Relaxed structures from a DFT study of Mo substituting for Ru at the Σ5 (310)[001] symmetric tilt grain boundary in CsCl-type RuAl

They can include metastable forms and reference structures, such as a clean host or a free molecule. Learned potentials proposed many of the starting structures, and made any amorphous part.

A periodic cell (Al78MoRu77), relaxed in r2SCAN with the first 24 atoms held:
156
Lattice="8.9491 0 0 0 9.4332 0 0 0 25.0331" pbc="T T T"
Ru 1.492 8.683 0.612
Ru 4.475 8.683 0.612
Ru 7.458 8.683 0.612
Al 0 4.099 0.861
Al 2.983 4.099 0.861
Al 5.966 4.099 0.861
Ru 1.492 5.923 1.692
Ru 4.475 5.923 1.692
Ru 7.458 5.923 1.692
Al 0 0.98 1.961
Al 2.983 0.98 1.961
Al 5.966 0.98 1.961
Al 0 8.631 23.527
Al 2.983 8.631 23.527
Al 5.966 8.631 23.527
Ru 1.492 3.82 23.87
Ru 4.475 3.82 23.87
Ru 7.458 3.82 23.87
Al 0 1.786 24.472
Al 2.983 1.786 24.472
Al 5.966 1.786 24.472
Ru 0 6.539 24.729
Ru 2.983 6.539 24.729
Ru 5.966 6.539 24.729
Ru 1.492 2.959 2.541
Ru 4.475 2.959 2.54
Ru 7.458 2.959 2.54
Al 0 7.751 2.629
Al 2.983 7.751 2.629
Al 5.967 7.751 2.629
Al 0 4.809 3.619
Al 2.983 4.808 3.619
Al 5.967 4.808 3.619
Ru 1.491 0.102 3.684
Ru 4.475 0.102 3.683
Ru 7.458 0.103 3.684
Al 0.001 2.032 4.535
Al 2.984 2.031 4.534
Al 5.966 2.031 4.534
Ru 1.491 6.717 4.482
Ru 4.474 6.717 4.481
Ru 7.458 6.717 4.482
Ru 1.492 3.872 5.484
Ru 4.475 3.873 5.482
Ru 7.459 3.872 5.484
Al 0 8.55 5.544
Al 2.984 8.551 5.544
Al 5.966 8.551 5.544
Ru 1.493 1.04 6.424
Ru 4.476 1.041 6.423
Ru 7.459 1.04 6.424
Al 0.001 5.796 6.362
Al 2.985 5.796 6.36
Al 5.966 5.796 6.36
Al 0.002 2.888 7.385
Al 2.984 2.888 7.381
Al 5.969 2.888 7.381
Ru 1.494 7.623 7.405
Ru 4.476 7.624 7.403
Ru 7.458 7.623 7.405
Ru 1.495 4.826 8.228
Ru 4.477 4.822 8.225
Ru 7.458 4.826 8.228
Al 0.002 0.113 8.289
Al 2.987 0.116 8.294
Al 5.966 0.116 8.294
Ru 4.477 1.982 9.335
Al 0.002 6.606 9.293
Al 2.992 6.603 9.289
Al 5.961 6.603 9.289
Ru 1.497 1.988 9.351
Ru 7.457 1.988 9.352
Al 0.003 3.95 9.995
Al 2.988 3.944 9.998
Al 5.965 3.944 9.998
Ru 1.506 8.473 10.169
Ru 4.477 8.483 10.177
Ru 7.447 8.473 10.169
Al 0.003 0.76 10.963
Al 2.991 0.816 11.014
Al 5.963 0.817 11.014
Ru 1.497 5.607 11.332
Ru 4.476 5.603 11.337
Ru 7.456 5.607 11.332
Al 0.002 7.661 11.94
Al 2.991 7.649 11.954
Al 5.962 7.649 11.954
Ru 2.954 2.925 12.196
Ru 5.997 2.925 12.196
Mo 0.003 2.858 12.377
Ru 1.484 0.711 13.109
Ru 4.477 0.745 13.131
Ru 7.47 0.711 13.109
Al 2.991 5.343 13.379
Al 5.962 5.342 13.38
Al 0.003 5.417 13.401
Ru 4.476 3.509 14.205
Ru 1.488 3.549 14.255
Ru 7.465 3.549 14.254
Al 0.002 8.437 14.475
Al 3.001 8.447 14.479
Al 5.953 8.448 14.479
Al 2.991 1.678 15.136
Al 5.962 1.678 15.135
Ru 1.506 6.476 15.086
Ru 4.477 6.472 15.085
Ru 7.448 6.477 15.085
Al 0.002 1.674 15.151
Al 0.002 4.64 16.165
Al 3.004 4.625 16.16
Al 5.949 4.625 16.16
Ru 1.495 9.331 16.199
Ru 4.477 9.33 16.213
Ru 7.459 9.331 16.199
Ru 1.493 2.713 17.007
Ru 4.477 2.709 17.009
Ru 7.46 2.713 17.006
Al 0.002 7.404 17.064
Al 2.985 7.405 17.07
Al 5.968 7.405 17.069
Ru 1.497 5.558 18.02
Ru 4.476 5.561 18.026
Ru 7.456 5.558 18.019
Al 0.002 0.877 18.065
Al 2.982 0.878 18.069
Al 5.97 0.878 18.069
Al 0.001 3.637 18.891
Al 2.983 3.632 18.893
Al 5.968 3.632 18.893
Ru 1.491 8.392 18.953
Ru 4.475 8.392 18.954
Ru 7.46 8.392 18.953
Ru 1.489 1.807 19.932
Ru 4.475 1.806 19.93
Ru 7.461 1.807 19.932
Al 0.001 6.541 19.913
Al 2.982 6.545 19.918
Al 5.969 6.545 19.918
Ru 1.492 4.607 20.764
Ru 4.475 4.607 20.762
Ru 7.457 4.607 20.764
Al 0 9.316 20.822
Al 2.983 9.318 20.821
Al 5.967 9.318 20.821
Al 0 2.827 21.82
Al 2.983 2.825 21.818
Al 5.967 2.825 21.818
Ru 1.492 7.447 21.872
Ru 4.475 7.448 21.873
Ru 7.458 7.447 21.872
Al 0 5.486 22.534
Al 2.984 5.486 22.534
Al 5.966 5.486 22.534
Ru 1.492 0.953 22.701
Ru 4.475 0.953 22.701
Ru 7.458 0.953 22.701

A periodic cell (Al78MoRu77), relaxed in r2SCAN with the first 24 atoms held:
156
Lattice="8.9491 0 0 0 9.4332 0 0 0 25.0331" pbc="T T T"
Ru 1.492 8.683 0.612
Ru 4.475 8.683 0.612
Ru 7.458 8.683 0.612
Al 0 4.099 0.861
Al 2.983 4.099 0.861
Al 5.966 4.099 0.861
Ru 1.492 5.923 1.692
Ru 4.475 5.923 1.692
Ru 7.458 5.923 1.692
Al 0 0.98 1.961
Al 2.983 0.98 1.961
Al 5.966 0.98 1.961
Al 0 8.631 23.527
Al 2.983 8.631 23.527
Al 5.966 8.631 23.527
Ru 1.492 3.82 23.87
Ru 4.475 3.82 23.87
Ru 7.458 3.82 23.87
Al 0 1.786 24.472
Al 2.983 1.786 24.472
Al 5.966 1.786 24.472
Ru 0 6.539 24.729
Ru 2.983 6.539 24.729
Ru 5.966 6.539 24.729
Ru 1.492 2.959 2.539
Ru 4.475 2.96 2.54
Ru 7.458 2.96 2.54
Al 0 7.751 2.63
Al 2.983 7.751 2.63
Al 5.966 7.751 2.631
Al 0.001 4.812 3.617
Al 2.983 4.812 3.617
Al 5.966 4.812 3.619
Ru 1.492 0.104 3.683
Ru 4.475 0.104 3.683
Ru 7.458 0.104 3.683
Al 0.001 2.036 4.531
Al 2.983 2.036 4.531
Al 5.967 2.037 4.531
Ru 1.491 6.718 4.484
Ru 4.474 6.718 4.485
Ru 7.458 6.718 4.485
Ru 1.492 3.878 5.482
Ru 4.473 3.879 5.481
Ru 7.461 3.88 5.481
Al 0.002 8.556 5.542
Al 2.982 8.556 5.542
Al 5.967 8.555 5.543
Ru 1.493 1.05 6.42
Ru 4.475 1.049 6.417
Ru 7.46 1.049 6.417
Al 0.004 5.795 6.37
Al 2.982 5.795 6.37
Al 5.967 5.796 6.37
Al 0.008 2.901 7.383
Al 2.979 2.901 7.383
Al 5.968 2.912 7.365
Ru 1.493 7.629 7.405
Ru 4.471 7.628 7.4
Ru 7.463 7.628 7.4
Ru 1.494 4.829 8.246
Ru 4.471 4.832 8.242
Ru 7.465 4.832 8.243
Al 0.006 0.122 8.281
Al 2.981 0.122 8.281
Al 5.968 0.121 8.277
Ru 4.493 2.005 9.312
Ru 7.445 2.005 9.312
Al 0.012 6.618 9.3
Al 2.975 6.618 9.3
Al 5.968 6.607 9.285
Ru 1.494 1.997 9.35
Al 0 3.953 10.033
Al 2.987 3.953 10.033
Al 5.969 3.968 10.021
Ru 1.494 8.512 10.187
Ru 4.489 8.48 10.155
Ru 7.449 8.48 10.155
Al 3.056 0.822 10.932
Al 8.882 0.822 10.931
Al 5.969 0.82 10.989
Ru 1.494 5.626 11.343
Ru 4.475 5.662 11.339
Ru 7.461 5.661 11.341
Al 0.006 7.696 11.967
Al 2.982 7.695 11.967
Al 5.968 7.679 11.958
Ru 0.039 2.854 12.232
Ru 2.944 2.854 12.232
Ru 5.967 2.895 12.208
Ru 4.474 0.707 13.123
Ru 7.464 0.707 13.122
Mo 1.494 0.757 13.059
Al 2.989 5.337 13.37
Al 5.967 5.336 13.364
Al 8.948 5.336 13.37
Ru 1.493 3.506 14.236
Ru 4.477 3.501 14.209
Ru 7.457 3.501 14.209
Al 3.022 8.423 14.501
Al 5.968 8.426 14.491
Al 8.915 8.423 14.501
Ru 4.483 6.443 15.082
Ru 7.454 6.443 15.08
Ru 1.494 6.473 15.065
Al 3.001 1.682 15.182
Al 5.968 1.672 15.152
Al 8.934 1.682 15.182
Al 0.002 4.614 16.149
Al 2.984 4.614 16.149
Al 5.968 4.6 16.148
Ru 1.494 9.333 16.189
Ru 4.486 9.317 16.221
Ru 7.45 9.317 16.221
Ru 1.493 2.71 17.022
Ru 4.478 2.706 17.018
Ru 7.458 2.705 17.018
Al 0.006 7.394 17.066
Al 2.98 7.395 17.066
Al 5.968 7.384 17.07
Ru 4.475 5.548 18.015
Ru 7.46 5.549 18.015
Ru 1.493 5.551 18.013
Al 0.005 0.868 18.072
Al 2.981 0.868 18.072
Al 5.968 0.874 18.08
Al 0.002 3.632 18.898
Al 2.983 3.631 18.898
Al 5.967 3.631 18.899
Ru 1.492 8.382 18.955
Ru 4.474 8.382 18.955
Ru 7.46 8.383 18.955
Ru 1.492 1.802 19.934
Ru 4.473 1.802 19.934
Ru 7.46 1.802 19.934
Al 0.001 6.534 19.913
Al 2.983 6.535 19.914
Al 5.967 6.536 19.913
Ru 1.492 4.604 20.766
Ru 4.475 4.604 20.766
Ru 7.458 4.604 20.766
Al 0.001 9.313 20.823
Al 2.983 9.313 20.823
Al 5.966 9.314 20.821
Al 0.002 2.823 21.82
Al 2.982 2.823 21.82
Al 5.966 2.823 21.819
Ru 1.492 7.444 21.875
Ru 4.475 7.445 21.872
Ru 7.457 7.445 21.872
Al 0 5.485 22.534
Al 2.984 5.485 22.534
Al 5.966 5.485 22.534
Ru 1.492 0.951 22.703
Ru 4.475 0.951 22.702
Ru 7.457 0.951 22.702

A periodic cell (Al78MoRu77), relaxed in r2SCAN with the first 24 atoms held:
156
Lattice="8.9491 0 0 0 9.4332 0 0 0 25.0331" pbc="T T T"
Ru 1.492 8.683 0.612
Ru 4.475 8.683 0.612
Ru 7.458 8.683 0.612
Al 0 4.099 0.861
Al 2.983 4.099 0.861
Al 5.966 4.099 0.861
Ru 1.492 5.923 1.692
Ru 4.475 5.923 1.692
Ru 7.458 5.923 1.692
Al 0 0.98 1.961
Al 2.983 0.98 1.961
Al 5.966 0.98 1.961
Al 0 8.631 23.527
Al 2.983 8.631 23.527
Al 5.966 8.631 23.527
Ru 1.492 3.82 23.87
Ru 4.475 3.82 23.87
Ru 7.458 3.82 23.87
Al 0 1.786 24.472
Al 2.983 1.786 24.472
Al 5.966 1.786 24.472
Ru 0 6.539 24.729
Ru 2.983 6.539 24.729
Ru 5.966 6.539 24.729
Ru 1.492 2.961 2.54
Ru 4.475 2.961 2.54
Ru 7.458 2.961 2.539
Al 0.001 7.753 2.628
Al 2.983 7.753 2.628
Al 5.966 7.753 2.629
Al 0.001 4.814 3.617
Al 2.983 4.814 3.617
Al 5.967 4.814 3.617
Ru 1.492 0.107 3.683
Ru 4.474 0.106 3.684
Ru 7.458 0.106 3.684
Al 0.002 2.04 4.532
Al 2.983 2.04 4.532
Al 5.967 2.039 4.531
Ru 1.492 6.723 4.482
Ru 4.475 6.723 4.482
Ru 7.458 6.723 4.482
Ru 1.493 3.883 5.484
Ru 4.475 3.882 5.481
Ru 7.459 3.882 5.481
Al 0.002 8.561 5.542
Al 2.982 8.561 5.542
Al 5.967 8.561 5.543
Ru 1.493 1.054 6.421
Ru 4.475 1.054 6.418
Ru 7.46 1.054 6.418
Al 0.004 5.804 6.365
Al 2.982 5.804 6.365
Al 5.968 5.804 6.364
Al 0.007 2.908 7.381
Al 2.98 2.908 7.381
Al 5.968 2.906 7.376
Ru 1.493 7.637 7.403
Ru 4.473 7.638 7.399
Ru 7.462 7.638 7.399
Ru 1.494 4.845 8.245
Ru 4.474 4.838 8.228
Ru 7.463 4.838 8.229
Al 0.005 0.131 8.29
Al 2.983 0.131 8.29
Al 5.968 0.13 8.285
Ru 4.476 1.999 9.322
Ru 7.463 1.999 9.322
Al 0.003 6.627 9.295
Al 2.984 6.627 9.295
Al 5.968 6.63 9.276
Ru 1.495 2.009 9.351
Al 5.969 3.948 9.996
Al 0.008 3.965 10.015
Al 2.981 3.965 10.016
Ru 1.494 8.511 10.167
Ru 4.477 8.51 10.164
Ru 7.46 8.51 10.164
Al 0.005 0.839 11.011
Al 2.985 0.839 11.011
Al 5.969 0.841 10.99
Ru 4.493 5.636 11.298
Ru 7.443 5.636 11.298
Ru 1.494 5.64 11.394
Al 0 7.691 11.934
Al 2.988 7.691 11.934
Al 5.969 7.689 11.94
Ru 0.015 2.941 12.242
Ru 2.969 2.94 12.242
Ru 5.965 2.921 12.213
Ru 1.494 0.701 13.145
Ru 4.488 0.72 13.116
Ru 7.45 0.719 13.116
Al 3.106 5.408 13.359
Al 5.968 5.356 13.372
Al 8.83 5.408 13.359
Mo 1.492 3.504 14.155
Ru 4.494 3.508 14.248
Ru 7.439 3.508 14.247
Al 2.99 8.406 14.48
Al 5.968 8.432 14.479
Al 8.945 8.406 14.48
Ru 1.493 6.405 15.022
Al 3.049 1.613 15.14
Al 8.887 1.613 15.14
Ru 4.498 6.464 15.126
Ru 7.438 6.464 15.126
Al 5.968 1.654 15.165
Al 3.035 4.635 16.17
Al 5.968 4.598 16.173
Al 8.9 4.634 16.169
Ru 1.493 9.31 16.194
Ru 4.481 9.295 16.219
Ru 7.455 9.295 16.219
Ru 1.493 2.717 16.892
Ru 4.474 2.693 17.023
Ru 7.462 2.693 17.023
Al 0.017 7.384 17.072
Al 2.97 7.385 17.072
Al 5.968 7.388 17.098
Ru 1.493 5.532 18
Ru 4.479 5.546 18.044
Ru 7.456 5.546 18.043
Al 0.01 0.868 18.059
Al 2.976 0.868 18.059
Al 5.967 0.866 18.078
Al 0.012 3.618 18.884
Al 2.973 3.618 18.884
Al 5.967 3.614 18.9
Ru 1.492 8.383 18.956
Ru 4.469 8.382 18.961
Ru 7.464 8.382 18.961
Ru 1.492 1.795 19.926
Ru 4.466 1.796 19.933
Ru 7.467 1.796 19.933
Al 0.011 6.533 19.916
Al 2.973 6.533 19.916
Al 5.967 6.544 19.93
Ru 1.491 4.598 20.764
Ru 4.473 4.598 20.763
Ru 7.459 4.598 20.763
Al 0.002 9.307 20.825
Al 2.981 9.307 20.825
Al 5.966 9.312 20.822
Al 0.002 2.822 21.82
Al 2.982 2.822 21.82
Al 5.966 2.819 21.816
Ru 1.492 7.44 21.879
Ru 4.474 7.441 21.877
Ru 7.458 7.441 21.877
Al 0.001 5.481 22.534
Al 2.983 5.481 22.534
Al 5.966 5.479 22.534
Ru 1.492 0.952 22.7
Ru 4.475 0.95 22.703
Ru 7.457 0.95 22.703

A periodic cell (Al78MoRu77), relaxed in r2SCAN with the first 24 atoms held:
156
Lattice="8.9491 0 0 0 9.4332 0 0 0 25.0331" pbc="T T T"
Ru 1.492 8.683 0.612
Ru 4.475 8.683 0.612
Ru 7.458 8.683 0.612
Al 0 4.099 0.861
Al 2.983 4.099 0.861
Al 5.966 4.099 0.861
Ru 1.492 5.923 1.692
Ru 4.475 5.923 1.692
Ru 7.458 5.923 1.692
Al 0 0.98 1.961
Al 2.983 0.98 1.961
Al 5.966 0.98 1.961
Al 0 8.631 23.527
Al 2.983 8.631 23.527
Al 5.966 8.631 23.527
Ru 1.492 3.82 23.87
Ru 4.475 3.82 23.87
Ru 7.458 3.82 23.87
Al 0 1.786 24.472
Al 2.983 1.786 24.472
Al 5.966 1.786 24.472
Ru 0 6.539 24.729
Ru 2.983 6.539 24.729
Ru 5.966 6.539 24.729
Ru 1.492 2.956 2.535
Ru 4.475 2.957 2.538
Ru 7.458 2.956 2.538
Al 0.001 7.751 2.626
Al 2.982 7.751 2.626
Al 5.966 7.75 2.627
Al 0 4.806 3.615
Al 2.983 4.806 3.615
Al 5.966 4.807 3.615
Ru 1.491 0.099 3.683
Ru 4.475 0.098 3.683
Ru 7.458 0.098 3.683
Al 0 2.024 4.533
Al 2.984 2.024 4.533
Al 5.967 2.025 4.533
Ru 1.491 6.714 4.48
Ru 4.47 6.716 4.477
Ru 7.462 6.716 4.477
Ru 1.492 3.866 5.475
Ru 4.475 3.867 5.475
Ru 7.458 3.867 5.475
Al 0.003 8.545 5.546
Al 2.981 8.545 5.545
Al 5.967 8.544 5.544
Al 5.967 5.801 6.338
Ru 1.493 1.031 6.426
Ru 4.475 1.029 6.422
Ru 7.46 1.029 6.422
Al 0.01 5.785 6.358
Al 2.975 5.785 6.358
Al 0.004 2.882 7.367
Al 2.983 2.882 7.367
Al 5.967 2.872 7.369
Ru 1.493 7.612 7.414
Ru 4.47 7.611 7.403
Ru 7.465 7.612 7.404
Ru 4.495 4.825 8.2
Ru 7.441 4.824 8.2
Al 0.006 0.104 8.3
Al 2.981 0.103 8.3
Al 5.967 0.083 8.292
Ru 1.494 4.819 8.251
Ru 1.494 1.982 9.337
Ru 4.488 1.956 9.328
Ru 7.449 1.956 9.327
Al 2.991 6.594 9.296
Al 5.968 6.615 9.294
Al 8.945 6.594 9.296
Al 3.062 3.902 9.936
Al 8.874 3.901 9.935
Al 5.968 3.933 9.987
Ru 1.494 8.461 10.195
Ru 4.469 8.48 10.189
Ru 7.468 8.48 10.188
Al 0.015 0.828 11.026
Al 2.974 0.828 11.026
Al 5.969 0.804 11.021
Ru 4.472 5.6 11.319
Ru 7.465 5.6 11.319
Mo 1.493 5.374 11.447
Al 2.99 7.656 11.969
Al 5.969 7.659 11.959
Al 8.946 7.657 11.969
Ru 5.967 2.918 12.201
Ru 2.995 2.983 12.183
Ru 8.941 2.984 12.182
Ru 4.472 0.703 13.131
Ru 7.466 0.703 13.131
Ru 1.494 0.804 13.149
Al 5.969 5.367 13.389
Al 3.095 5.399 13.465
Al 8.842 5.399 13.465
Ru 4.488 3.511 14.219
Ru 7.448 3.511 14.218
Ru 1.494 3.599 14.186
Al 0.003 8.457 14.488
Al 2.985 8.457 14.488
Al 5.969 8.465 14.482
Al 0.013 1.705 15.128
Al 2.975 1.705 15.129
Al 5.969 1.675 15.143
Ru 1.494 6.493 15.062
Ru 4.504 6.496 15.149
Ru 7.433 6.496 15.149
Al 0 4.631 16.154
Al 2.988 4.631 16.154
Al 5.968 4.617 16.164
Ru 1.494 9.348 16.208
Ru 4.473 9.345 16.215
Ru 7.464 9.345 16.215
Ru 1.494 2.729 16.994
Ru 4.476 2.717 17.007
Ru 7.461 2.718 17.007
Al 0.012 7.418 17.075
Al 2.975 7.418 17.075
Al 5.968 7.432 17.104
Ru 1.493 5.566 18.014
Ru 4.475 5.565 18.028
Ru 7.461 5.565 18.028
Al 0.006 0.89 18.07
Al 2.981 0.89 18.07
Al 5.968 0.886 18.075
Al 0.003 3.641 18.89
Al 2.982 3.641 18.89
Al 5.967 3.64 18.892
Ru 1.493 8.4 18.96
Ru 4.471 8.402 18.964
Ru 7.464 8.402 18.964
Ru 1.492 1.816 19.93
Ru 4.474 1.815 19.933
Ru 7.459 1.815 19.933
Al 0.004 6.548 19.917
Al 2.981 6.548 19.917
Al 5.967 6.55 19.919
Ru 1.492 4.612 20.763
Ru 4.474 4.61 20.764
Ru 7.458 4.61 20.765
Al 0.004 9.325 20.827
Al 2.98 9.325 20.827
Al 5.967 9.325 20.825
Al 0.002 2.828 21.82
Al 2.982 2.828 21.82
Al 5.966 2.828 21.821
Ru 1.492 7.45 21.875
Ru 4.474 7.451 21.873
Ru 7.458 7.45 21.873
Al 0 5.488 22.535
Al 2.984 5.488 22.534
Al 5.966 5.488 22.534
Ru 1.492 0.955 22.703
Ru 4.475 0.954 22.702
Ru 7.458 0.955 22.702

A periodic cell (Al78MoRu77), relaxed in r2SCAN with the first 24 atoms held:
156
Lattice="8.9491 0 0 0 9.4332 0 0 0 25.0331" pbc="T T T"
Ru 1.492 8.683 0.612
Ru 4.475 8.683 0.612
Ru 7.458 8.683 0.612
Al 0 4.099 0.861
Al 2.983 4.099 0.861
Al 5.966 4.099 0.861
Ru 1.492 5.923 1.692
Ru 4.475 5.923 1.692
Ru 7.458 5.923 1.692
Al 0 0.98 1.961
Al 2.983 0.98 1.961
Al 5.966 0.98 1.961
Al 0 8.631 23.527
Al 2.983 8.631 23.527
Al 5.966 8.631 23.527
Ru 1.492 3.82 23.87
Ru 4.475 3.82 23.87
Ru 7.458 3.82 23.87
Al 0 1.786 24.472
Al 2.983 1.786 24.472
Al 5.966 1.786 24.472
Ru 0 6.539 24.729
Ru 2.983 6.539 24.729
Ru 5.966 6.539 24.729
Ru 1.492 2.956 2.543
Ru 4.475 2.956 2.543
Ru 7.458 2.956 2.543
Al 0 7.749 2.633
Al 2.983 7.749 2.633
Al 5.966 7.748 2.634
Al 0 4.803 3.622
Al 2.984 4.803 3.622
Al 5.966 4.804 3.622
Ru 1.492 0.099 3.686
Ru 4.474 0.098 3.687
Ru 7.458 0.098 3.687
Al 0.001 2.022 4.542
Al 2.984 2.022 4.542
Al 5.967 2.022 4.542
Ru 1.492 6.71 4.485
Ru 4.474 6.71 4.487
Ru 7.458 6.71 4.487
Ru 1.492 3.862 5.488
Ru 4.475 3.863 5.488
Ru 7.459 3.862 5.488
Al 0.003 8.544 5.548
Al 2.981 8.544 5.548
Al 5.966 8.544 5.55
Ru 1.493 1.027 6.437
Ru 4.475 1.027 6.437
Ru 7.459 1.027 6.437
Al 0.008 5.785 6.367
Al 2.977 5.785 6.367
Al 5.967 5.788 6.367
Al 0.009 2.872 7.394
Al 2.977 2.872 7.394
Al 5.968 2.871 7.388
Ru 1.493 7.612 7.418
Ru 4.47 7.614 7.408
Ru 7.464 7.614 7.408
Ru 1.494 4.811 8.25
Ru 4.468 4.807 8.221
Ru 7.468 4.808 8.222
Al 0.002 0.095 8.316
Al 2.985 0.095 8.316
Al 5.968 0.09 8.319
Al 0.006 6.593 9.306
Al 2.98 6.593 9.306
Al 5.968 6.604 9.266
Ru 1.494 1.961 9.37
Ru 4.473 1.963 9.356
Ru 7.464 1.963 9.356
Al 0.007 3.93 10.014
Al 2.981 3.93 10.015
Al 5.968 3.921 9.967
Ru 1.494 8.458 10.201
Ru 4.469 8.45 10.21
Ru 7.468 8.45 10.209
Al 2.993 0.768 11.03
Al 5.969 0.789 11.02
Al 8.945 0.768 11.03
Ru 4.508 5.595 11.271
Ru 7.428 5.594 11.272
Ru 1.494 5.603 11.392
Al 0.039 7.6 12.022
Al 2.949 7.601 12.023
Al 5.969 7.627 11.97
Ru 0.002 2.87 12.209
Ru 2.981 2.87 12.21
Ru 5.967 2.928 12.18
Ru 1.494 0.621 13.14
Ru 4.504 0.826 13.148
Ru 7.434 0.826 13.149
Al 3.128 5.252 13.289
Al 8.809 5.252 13.291
Al 5.967 5.328 13.367
Ru 1.493 3.547 14.181
Ru 4.498 3.486 14.238
Ru 7.437 3.486 14.238
Al 3.147 8.547 14.46
Al 5.968 8.474 14.486
Al 8.789 8.546 14.46
Mo 1.495 6.619 14.686
Ru 4.486 6.48 15.076
Ru 7.449 6.481 15.074
Al 0.021 1.703 15.158
Al 2.965 1.703 15.158
Al 5.968 1.69 15.194
Al 5.968 4.625 16.145
Al 0.015 4.659 16.101
Al 2.971 4.658 16.102
Ru 1.493 9.314 16.165
Ru 7.441 9.354 16.25
Ru 4.496 9.355 16.25
Ru 1.493 2.746 16.994
Ru 4.462 2.731 17.016
Ru 7.474 2.732 17.017
Al 0.009 7.409 17.025
Al 2.977 7.41 17.026
Al 5.968 7.399 17.067
Ru 1.493 5.577 17.97
Ru 4.468 5.568 17.996
Ru 7.468 5.568 17.996
Al 0.022 0.896 18.063
Al 2.963 0.896 18.063
Al 5.968 0.914 18.1
Al 0.007 3.655 18.89
Al 2.978 3.655 18.89
Al 5.967 3.651 18.89
Ru 1.492 8.398 18.93
Ru 4.469 8.401 18.942
Ru 7.464 8.401 18.943
Ru 1.492 1.821 19.928
Ru 4.467 1.82 19.935
Ru 7.466 1.82 19.935
Al 0.004 6.549 19.9
Al 2.98 6.549 19.9
Al 5.966 6.55 19.899
Ru 1.492 4.62 20.757
Ru 4.475 4.617 20.757
Ru 7.457 4.617 20.758
Al 0.005 9.322 20.814
Al 2.978 9.322 20.813
Al 5.966 9.324 20.815
Al 0.003 2.835 21.82
Al 2.981 2.834 21.82
Al 5.966 2.832 21.818
Ru 1.492 7.454 21.863
Ru 4.475 7.455 21.864
Ru 7.457 7.454 21.864
Al 0 5.494 22.53
Al 2.984 5.494 22.53
Al 5.966 5.493 22.53
Ru 1.492 0.955 22.698
Ru 4.474 0.955 22.698
Ru 7.458 0.955 22.698
